Relaxed structures: amorphous Zr44Ti36Nb20 oxide

A learned potential made each cell by melting and quenching, and DFT then relaxed it at 0 K.

A cell of the glass, with its volume free (Nb6O67Ti12Zr14), relaxed in r2SCAN+rVV10:
99
Lattice="10.6384 0 0 0 10.6384 0 0 0 10.6384" pbc="T T T"
Zr 1.496 9.937 0.036
Zr 9.3 3.826 0.062
Ti 6.684 8.62 0.181
O 5.197 7.33 0.396
O 8.259 1.968 0.745
Zr 6.283 1.223 0.76
O 2.651 0.521 1.148
O 3.706 4.027 1.203
O 8.006 4.796 1.304
O 0.341 7.099 1.265
O 5.844 9.805 1.521
O 7.815 8.138 1.667
Ti 9.757 8.562 1.815
O 10.109 3.048 1.873
O 1.4 4.723 1.867
O 1.007 9.484 2.101
Ti 4.891 6.996 2.173
O 5.4 2.352 2.314
O 9.12 10.189 2.298
Ti 9.035 1.492 2.448
O 3.154 6.935 2.379
O 5.522 5.324 2.493
O 7.237 0.778 2.704
Nb 2.121 0.187 2.922
O 2.445 2.405 2.916
Ti 7.301 4.625 2.909
Zr 1.267 6.509 3.032
Ti 7.039 9.541 2.963
Zr 4.126 3.724 3.148
O 0.245 1.22 3.219
Nb 0.806 3.306 3.19
O 8.046 2.936 3.438
O 5.698 8.104 3.44
O 10.105 7.695 3.481
O 3.412 9.647 3.59
O 0.038 5.076 3.933
O 7.999 5.871 4.016
Zr 6.307 1.89 4.207
O 2.675 4.753 4.272
O 5.938 4.026 4.49
O 5.984 10.436 4.54
O 7.99 8.888 4.595
O 4.283 2.163 4.8
Ti 8.793 7.316 4.791
O 2.101 0.689 4.859
O 1.962 7.191 4.992
O 8.982 0.634 5.05
O 0.222 2.928 5.068
Zr 4.566 8.764 5.073
O 4.694 6.608 5.406
Zr 0.231 0.848 5.68
Zr 10.231 4.692 5.878
Nb 2.971 5.639 6.011
O 10.107 6.805 6.025
O 0.588 9.447 6.024
Ti 3.359 1.344 6.143
O 6.879 1.828 6.106
Zr 6.155 5.152 6.219
Zr 7.547 10.469 6.187
O 8.387 4.038 6.372
O 7.557 6.694 6.414
O 6.082 8.957 6.516
Ti 0.982 7.865 6.614
O 3.747 10.115 6.589
O 4.164 4.409 6.766
O 1.329 4.999 6.837
O 1.83 2.025 6.924
O 2.893 7.184 7.368
O 8.482 9.14 7.54
O 10.255 0.872 7.637
Ti 7.772 2.729 7.593
O 4.42 1.563 7.808
Nb 6.904 7.806 7.848
O 6.342 3.83 7.861
O 5.598 6.418 7.968
O 7.687 0.865 8.1
O 0.486 7.895 8.387
Nb 4.046 10.365 8.69
Zr 0.972 2.008 8.814
O 9.144 3.004 8.846
Ti 4.694 3.29 8.82
O 5.374 8.784 8.924
O 2.231 0.352 8.982
Zr 9.113 10.39 9.096
Zr 3.931 7.04 9.185
O 2.849 2.929 9.378
O 4.072 5.011 9.5
O 7.672 7.666 9.582
O 9.716 5.659 9.797
O 2.983 8.836 9.772
O 1.998 6.237 10.039
Ti 0.193 6.983 9.973
O 4.844 0.41 10.119
O 5.755 2.751 10.104
O 0.048 0.71 10.174
O 0.689 3.524 10.242
O 7.5 10.26 10.354
O 10.149 8.884 10.517
Nb 2.432 4.41 10.623

A cell of the glass, with its volume free (Nb6O65Ti11Zr14), relaxed in r2SCAN+rVV10:
96
Lattice="10.3283 0 0 0 10.3283 0 0 0 10.3283" pbc="T T T"
Nb 9.512 1.952 0
O 7.522 8.905 0.078
O 2.509 7.054 0.234
O 5.593 1.912 0.417
O 3.43 4.087 0.356
O 9.849 0.087 0.527
O 5.041 7.504 0.528
Nb 6.46 0.297 0.643
O 10.192 5.87 0.606
O 8.176 3.115 0.896
Zr 3.496 8.858 0.851
Ti 0.706 7.452 1.221
O 5.917 5.072 1.314
Zr 4.107 5.818 1.345
O 7.851 6.763 1.636
O 1.689 9.051 1.678
Ti 2.938 2.286 1.762
O 5.074 9.808 1.793
O 7.646 0.879 1.862
O 10.179 2.099 1.892
Ti 0.495 4.54 1.862
O 1.957 3.597 2.394
Zr 0.301 0.085 2.513
O 1.479 6.112 2.518
O 9.817 8.275 2.535
O 3.655 7.566 2.646
O 4.539 2.456 2.707
O 2.192 0.969 2.773
Zr 8.385 2.454 3.108
O 9.598 4.38 3.185
Nb 8.138 7.48 3.245
O 4.024 5.196 3.367
O 7.225 9.123 3.48
O 6.102 6.887 3.601
O 6.768 3.64 3.723
Zr 5.135 8.66 3.743
O 9.301 0.747 3.997
O 6.891 1.291 4.218
O 4.365 0.189 4.34
Nb 2.763 6.449 4.263
Nb 5.163 2.045 4.387
O 1.232 9.631 4.422
Zr 5.847 5.145 4.597
O 8.319 6.127 4.629
O 3.069 2.218 4.95
Ti 2.573 0.494 5.043
O 1.525 4.707 4.999
O 0.945 6.979 5.034
O 3.582 7.965 5.013
Ti 9.946 5.013 5.141
O 9.023 8.479 5.39
Zr 7.767 10.226 5.424
O 9.513 3.339 5.52
O 5.016 3.436 5.65
Ti 0.51 8.558 5.688
O 3.817 5.607 5.779
O 6.274 8.604 5.786
Zr 2.834 3.779 6.246
O 1.073 1.17 6.322
O 5.94 0.644 6.479
O 6.338 5.774 6.498
O 3.268 10.133 6.645
O 8.373 1.385 6.737
O 9.356 5.717 6.856
Zr 7.827 7.247 6.864
Ti 10.006 2.274 7.057
O 1.049 8.821 7.43
Zr 5.021 9.212 7.394
O 1.054 3.659 7.594
O 8.216 9.327 7.604
Ti 4.795 5.999 7.67
O 3.639 7.459 7.797
O 3.071 2.196 7.894
Ti 6.829 1.365 7.964
O 3.459 4.614 8.056
Zr 2.017 0.467 8.204
O 6.133 7.573 8.173
O 6.203 2.94 8.288
O 1.222 6.048 8.474
O 9.102 3.121 8.577
O 0.158 1.108 8.678
Ti 1.923 7.598 8.727
O 8.661 7.232 8.82
Zr 9.734 5.111 8.873
O 5.679 10.322 8.927
Nb 2.383 3.435 9.23
O 5.361 5.448 9.297
Ti 8.983 9.152 9.303
O 3.007 9.412 9.308
O 7.945 0.947 9.533
O 7.817 5.097 9.582
O 0.352 8.268 9.852
Zr 6.862 6.842 10.123
O 0.606 3.639 10.229
Zr 6.402 3.741 10.199
O 2.448 1.715 10.283

A cell of the glass, with its volume free (Nb6O65Ti11Zr14), relaxed in r2SCAN+rVV10:
96
Lattice="10.5564 0 0 0 10.5564 0 0 0 10.5564" pbc="T T T"
Nb 6.26 3.658 0.073
O 4.287 4.468 0.124
O 1.801 2.706 0.376
O 1.008 6.376 0.42
Ti 0.898 0.338 0.635
Nb 7.189 8.764 0.586
Ti 1.785 4.458 0.797
O 7.193 5.089 0.881
Zr 9.278 5.794 0.929
O 5.826 2.218 1.13
O 10.529 4.209 1.365
Ti 1.089 7.998 1.541
O 7.723 10.222 1.544
O 2.564 0.363 1.632
O 6.891 7.39 1.861
O 0.149 9.559 1.944
O 0.307 1.479 2.279
O 10.151 7.056 2.261
O 2.631 4.75 2.371
O 2.631 7.949 2.472
Ti 2.29 1.551 2.864
O 8.631 5.103 2.906
Ti 6.75 5.786 2.876
Zr 9.251 10.543 2.969
Zr 6.215 2.011 3.108
O 3.868 2.661 3.138
O 4.845 6.157 3.145
O 8.371 2.034 3.179
O 5.961 4.056 3.232
O 4.943 0.451 3.322
Zr 10.044 3.38 3.277
Ti 3.958 4.432 3.609
O 8.652 8.587 3.659
Ti 3.82 7.579 3.796
O 5.46 8.696 3.861
O 0.448 5.18 4.033
O 1.19 2.655 4.22
Zr 9.557 6.75 4.333
O 7.468 10.53 4.298
O 2.578 0.675 4.49
O 7.356 6.609 4.467
O 10.006 0.293 4.838
Nb 7.108 8.67 4.845
O 2.866 6.496 4.912
O 0.341 8.096 5.019
Nb 4.514 10.44 4.989
O 6.357 1.989 5.218
O 3.384 8.95 5.196
O 9.319 3.258 5.294
O 3.036 4.072 5.254
Zr 8.368 1.48 5.582
Ti 1.424 5.254 5.6
Nb 2.273 2.25 5.782
O 5.234 7.242 5.89
O 5.549 4.376 6.067
O 4.102 1.401 6.186
O 10.017 5.81 6.19
O 8.441 8.307 6.299
O 5.987 9.817 6.252
Zr 10.455 9.435 6.369
O 1.055 3.779 6.747
Ti 5.94 5.905 6.868
Zr 3.355 7.608 6.874
O 1.332 1.313 7.027
Zr 5.62 2.592 7.065
O 1.791 6.329 7.102
O 9.047 0.345 7.185
Zr 9.332 4.163 7.21
O 1.785 9.272 7.242
O 7.799 2.666 7.279
O 7.719 5.546 7.391
O 4.372 6.019 7.931
O 3.432 2.995 7.958
O 6.49 7.742 8.12
O 4.136 9.466 8.079
O 10.304 8.126 8.153
Zr 8.485 7.274 8.252
O 6.249 0.967 8.377
Nb 6.022 9.608 8.399
O 10.058 2.766 8.58
O 5.727 3.891 8.735
Zr 1.472 2.547 8.8
Ti 3.877 4.556 8.939
Zr 0.959 6.646 8.922
Ti 2.432 9.505 8.918
Zr 8.507 1.243 8.961
O 2.748 7.634 8.998
O 9.688 5.6 9.086
O 1.948 4.671 9.332
O 7.822 9.681 9.298
O 1.988 0.652 9.499
O 7.787 2.834 10.027
O 9.942 0.731 10.297
O 5.562 9.168 10.314
O 8.51 7.47 10.384
O 1.325 9.031 10.488

A cell of the glass, with its volume free (Nb6O67Ti12Zr14), relaxed in r2SCAN+rVV10:
99
Lattice="10.7658 0 0 0 10.7658 0 0 0 10.7658" pbc="T T T"
O 7.049 1.952 0.085
O 8.077 4.164 0.393
O 10.339 5.64 0.367
O 4.459 7.1 0.533
O 5.068 9.483 0.693
Zr 2.505 6.58 0.879
O 9.569 0.799 1.127
O 4.249 1.282 1.05
O 10.517 3.094 1.09
Zr 0.88 1.231 1.281
O 5.233 3.946 1.325
O 1.927 4.752 1.442
Ti 8.229 10.308 1.598
O 1.052 7.763 1.665
Zr 9.363 4.516 2.153
O 7.15 8.536 2.249
Nb 4.208 2.656 2.263
O 7.085 0.548 2.415
O 2.263 2.38 2.418
Zr 5.12 8.238 2.373
O 9.539 9.257 2.53
O 1.296 10.541 2.534
O 3.379 6.929 2.798
O 8.347 3.026 2.883
O 8.18 5.965 3.143
Nb 0.718 8.861 3.09
Ti 8.523 7.8 3.268
O 5.198 1.82 3.601
O 3.765 4.121 3.634
O 4.551 9.692 3.556
O 10.732 4.538 3.655
Zr 7.235 1.915 4.032
O 5.615 6.549 3.974
O 10.305 7.444 3.996
O 0.136 1.925 4.169
Zr 1.835 3.208 4.244
Ti 3.718 5.863 4.223
O 1.981 8.557 4.377
O 8.514 0.23 4.528
O 6.583 4.011 4.732
O 2.017 5.193 4.931
O 7.85 7.965 4.906
O 2.937 1.774 5.029
Nb 7.095 5.682 4.98
Zr 4.301 0.233 5.06
Zr 0.086 5.906 5.198
O 0.147 10.094 5.333
Nb 10.023 1.004 5.481
O 6.288 0.63 5.677
O 8.917 5.254 5.763
O 8.419 2.461 5.918
O 3.783 6.591 5.953
Zr 7.464 9.642 5.99
O 5.537 9.004 6.172
Ti 1.542 9.148 6.158
O 3.088 9.993 6.275
O 1.076 7.362 6.432
O 6.457 6.283 6.761
O 0 2.039 6.959
O 5.563 2.634 7.005
O 0.487 4.872 7.025
Ti 4.952 7.522 6.972
O 8.662 0.186 7.062
Ti 7.114 1.771 7.299
Zr 9.516 3.848 7.373
O 3.441 4.555 7.72
O 8.067 8.641 7.742
Zr 2.101 6.059 7.774
O 2.764 1.768 7.928
O 0.942 9.991 7.955
Ti 4.117 2.953 8.083
O 3.398 7.684 8.156
O 8.018 2.911 8.498
O 8.93 5.673 8.458
O 6.759 0.413 8.554
Zr 1.021 1.421 8.745
Ti 7.137 6.428 8.788
O 5.741 7.768 8.787
O 0.558 7.264 8.948
Nb 8.482 10.079 8.94
O 10.544 3.316 9.228
O 4.327 10.27 9.202
O 9.656 0.785 9.274
O 6.156 5.069 9.373
Ti 0.857 9.094 9.526
O 4.986 2.593 9.666
O 2.08 5.45 9.81
Ti 9.724 6.73 9.814
Nb 4.276 8.535 9.849
O 9.801 8.905 9.954
O 7.954 7.109 10.242
O 1.144 0.025 10.402
O 2.426 8.39 10.391
Zr 5.585 0.522 10.471
Zr 8.995 2.4 10.493
O 1.798 2.45 10.463
Ti 6.294 3.722 10.621
O 7.483 10.107 10.635
Ti 1.075 4.152 10.714

A cell of the glass, with its volume free (Nb6O67Ti12Zr14), relaxed in r2SCAN+rVV10:
99
Lattice="10.6079 0 0 0 10.6079 0 0 0 10.6079" pbc="T T T"
O 4.053 0.806 0.119
Nb 2.866 2.219 0.169
Zr 5.657 5.108 0.269
Nb 10.508 10.324 0.292
O 3.524 8.843 0.638
O 1.252 1.126 0.753
O 6.923 3.656 0.894
O 0.683 8.614 0.935
Zr 7.741 7.861 1.071
O 9.93 3.654 1.201
O 4.072 6.121 1.31
O 9.327 6.544 1.256
O 7.195 0.037 1.554
O 1.082 5.965 1.592
O 2.163 3.198 1.687
O 5.896 8.463 1.809
O 6.823 6.062 2.024
Ti 4.135 7.861 2.014
O 10.115 0.257 2.086
Ti 0.52 2.146 2.398
Ti 9.965 5.086 2.382
O 4.56 3.965 2.542
O 4.666 1.05 2.605
Zr 2.742 5 2.584
Ti 0.955 7.759 2.689
Ti 5.717 10.164 2.713
O 8.591 8.778 2.762
Ti 8.476 0.383 2.982
O 2.593 7.247 3.093
O 9.438 2.077 3.353
O 0.694 4.127 3.417
O 4.226 9.166 3.457
O 1.472 1.369 3.631
Nb 5.227 2.566 3.582
O 8.635 4.73 3.627
O 7.044 1.665 3.664
Nb 6.733 5.741 3.835
O 10.508 6.657 3.807
O 0.613 9.104 3.931
O 4.968 6.512 3.957
O 6.398 9.841 4.382
O 6.403 3.968 4.51
Zr 9.289 8.205 4.56
O 2.748 5.037 4.658
O 8.83 10.37 4.701
Zr 8.333 2.977 4.839
O 7.682 6.991 4.767
O 4.217 2.416 5.05
Zr 1.267 0.089 5.161
Ti 4.765 9.381 5.358
O 3.287 10.504 5.422
Zr 0.805 4.741 5.502
Ti 3.957 6.266 5.542
O 10.207 3.128 5.79
O 3.562 8.029 5.917
Zr 7.484 10.298 6.347
O 1.975 1.628 6.436
O 7.622 1.766 6.413
O 5.46 0.433 6.455
O 7.8 4.286 6.543
O 10.129 5.945 6.526
O 9.113 8.742 6.54
O 10.388 0.496 6.617
O 5.296 5.898 6.602
O 1.265 9.099 6.616
O 6.047 8.701 6.703
Nb 3.801 1.318 6.845
O 2.532 6.144 7.049
O 1.507 3.952 7.208
Ti 2.311 7.86 7.594
Zr 0.359 2.247 7.676
O 4.527 2.965 7.656
Zr 6.592 3.04 7.709
Ti 10.339 9.519 7.686
Nb 8.81 5.388 7.768
O 7.751 6.85 7.829
O 3.474 0.234 8.326
Zr 5.797 7.232 8.252
O 8.29 10.32 8.257
O 9.4 3.194 8.468
Zr 3.011 4.541 8.596
O 3.781 8.246 8.604
O 0.694 8.053 8.727
O 4.704 5.659 9.025
O 0.324 0.182 9.076
O 7.171 4.411 9.071
O 1.943 2.621 9.193
O 6.906 1.782 9.292
O 9.632 5.537 9.488
O 1.889 5.669 9.694
O 5.986 9.597 9.66
Ti 4.199 9.801 9.782
Ti 7.556 0.155 9.863
O 6.566 6.92 10.211
Zr 0.373 6.714 10.345
Zr 8.475 3.202 10.385
O 4.03 3.684 10.394
O 8.888 9.185 10.508
O 9.026 1.188 10.579
